Relaxed surfaces of Ca4GaCu3 (Pm)

Miller indices refer to the conventional cell with roughly a = 8.0 Å, b = 4.2 Å, c = 5.8 Å, beta = 90.2°. A slab's termination, or an adsorbate's site, needn't be the most stable one. Unless it was free, the lattice is the bulk crystal's, which may come from another functional.

A (10-1) slab (8 Ca, 6 Cu and 2 Ga atoms), relaxed in RPBE with the first 9 atoms held:
16
Lattice="4.2973 0 0 0 9.9869 0 0 0 24.0895" pbc="T T F"
Ca 2.149 1.607 6.459
Ca 2.149 5.658 7.375
Cu 0 3.37 7.772
Cu 2.149 8.805 8.103
Ga 0 7.645 8.644
Cu 2.149 3.056 9.001
Ca 0 0.792 9.329
Ca 0 4.85 10.475
Ca 2.149 8.102 11.114
Ca 2.149 2.179 12.21
Cu 0 9.865 12.549
Cu 2.149 5.276 12.938
Ga 0 4.15 13.61
Cu 2.149 9.548 13.784
Ca 0 7.279 14.173
Ca 0 1.266 15.124

A (10-1) slab with H added as an adsorbate (16 Ca, 12 Cu, 4 Ga and 1 H atoms), relaxed in RPBE with the first 18 atoms held:
33
Lattice="8.5946 0 0 0 9.9869 0 0 0 24.0895" pbc="T T F"
Ca 2.149 1.607 6.459
Ca 6.446 1.607 6.459
Ca 2.149 5.658 7.375
Ca 6.446 5.658 7.375
Cu 0 3.37 7.772
Cu 4.297 3.37 7.772
Cu 2.149 8.805 8.103
Cu 6.446 8.805 8.103
Ga 0 7.645 8.644
Ga 4.297 7.645 8.644
Cu 2.149 3.056 9.001
Cu 6.446 3.056 9.001
Ca 0 0.792 9.329
Ca 4.297 0.792 9.329
Ca 0 4.85 10.475
Ca 4.297 4.85 10.475
Ca 2.149 8.102 11.114
Ca 6.446 8.102 11.114
Ca 2.149 2.135 12.237
Ca 6.446 2.204 12.201
Cu 0.015 9.874 12.587
Cu 4.282 9.874 12.587
Cu 2.149 5.193 12.868
Cu 6.446 5.279 12.942
Ga 4.306 4.192 13.539
Ga 8.586 4.192 13.539
Cu 6.446 9.576 13.824
Cu 2.149 9.473 13.996
Ca 0.076 7.254 14.218
Ca 4.221 7.254 14.218
H 2.149 8.137 15.032
Ca 0.002 1.379 15.124
Ca 4.296 1.379 15.124

A (10-1) slab with H added as an adsorbate (16 Ca, 12 Cu, 4 Ga and 1 H atoms), relaxed in RPBE with the first 18 atoms held:
33
Lattice="8.5946 0 0 0 9.9869 0 0 0 24.0895" pbc="T T F"
Ca 2.149 1.607 6.459
Ca 6.446 1.607 6.459
Ca 2.149 5.658 7.375
Ca 6.446 5.658 7.375
Cu 0 3.37 7.772
Cu 4.297 3.37 7.772
Cu 2.149 8.805 8.103
Cu 6.446 8.805 8.103
Ga 0 7.645 8.644
Ga 4.297 7.645 8.644
Cu 2.149 3.056 9.001
Cu 6.446 3.056 9.001
Ca 0 0.792 9.329
Ca 4.297 0.792 9.329
Ca 0 4.85 10.475
Ca 4.297 4.85 10.475
Ca 2.149 8.102 11.114
Ca 6.446 8.102 11.114
Ca 2.149 2.181 12.16
Ca 6.446 2.152 12.202
Cu 0.016 9.835 12.554
Cu 4.281 9.835 12.554
Cu 6.446 5.206 12.909
Cu 2.149 5.168 12.982
Ga 4.315 4.118 13.553
Ga 8.577 4.118 13.553
Cu 6.446 9.525 13.819
Cu 2.149 9.546 13.943
Ca 4.307 7.186 14.128
Ca 8.585 7.186 14.128
Ca 0.009 1.305 15.118
Ca 4.288 1.305 15.118
H 2.149 0.44 15.469

A (10-1) slab with H added as an adsorbate (16 Ca, 12 Cu, 4 Ga and 1 H atoms), relaxed in RPBE with the first 18 atoms held:
33
Lattice="8.5946 0 0 0 9.9869 0 0 0 24.0895" pbc="T T F"
Ca 0 1.281 6.443
Ca 4.297 1.281 6.443
Ca 0 7.284 7.414
Ca 4.297 7.284 7.414
Cu 2.149 9.555 7.785
Cu 6.446 9.555 7.785
Ga 0 4.153 7.981
Ga 4.297 4.153 7.981
Cu 2.149 5.28 8.657
Cu 6.446 5.28 8.657
Cu 0 9.893 9.01
Cu 4.297 9.893 9.01
Ca 2.149 2.171 9.367
Ca 6.446 2.171 9.367
Ca 2.149 8.102 10.475
Ca 6.446 8.102 10.475
Ca 0 4.85 11.114
Ca 4.297 4.85 11.114
Ca 0.012 0.777 12.222
Ca 4.285 0.777 12.222
Cu 2.149 3.141 12.595
Cu 6.446 3.066 12.599
Ga 4.309 7.658 12.962
Ga 8.583 7.658 12.962
H 2.149 0.466 13.157
Cu 2.149 8.799 13.447
Cu 6.446 8.808 13.454
Cu 4.311 3.399 13.856
Cu 8.581 3.399 13.856
Ca 6.446 5.72 14.231
Ca 2.149 5.767 14.216
Ca 2.149 1.6 15.102
Ca 6.446 1.555 15.116
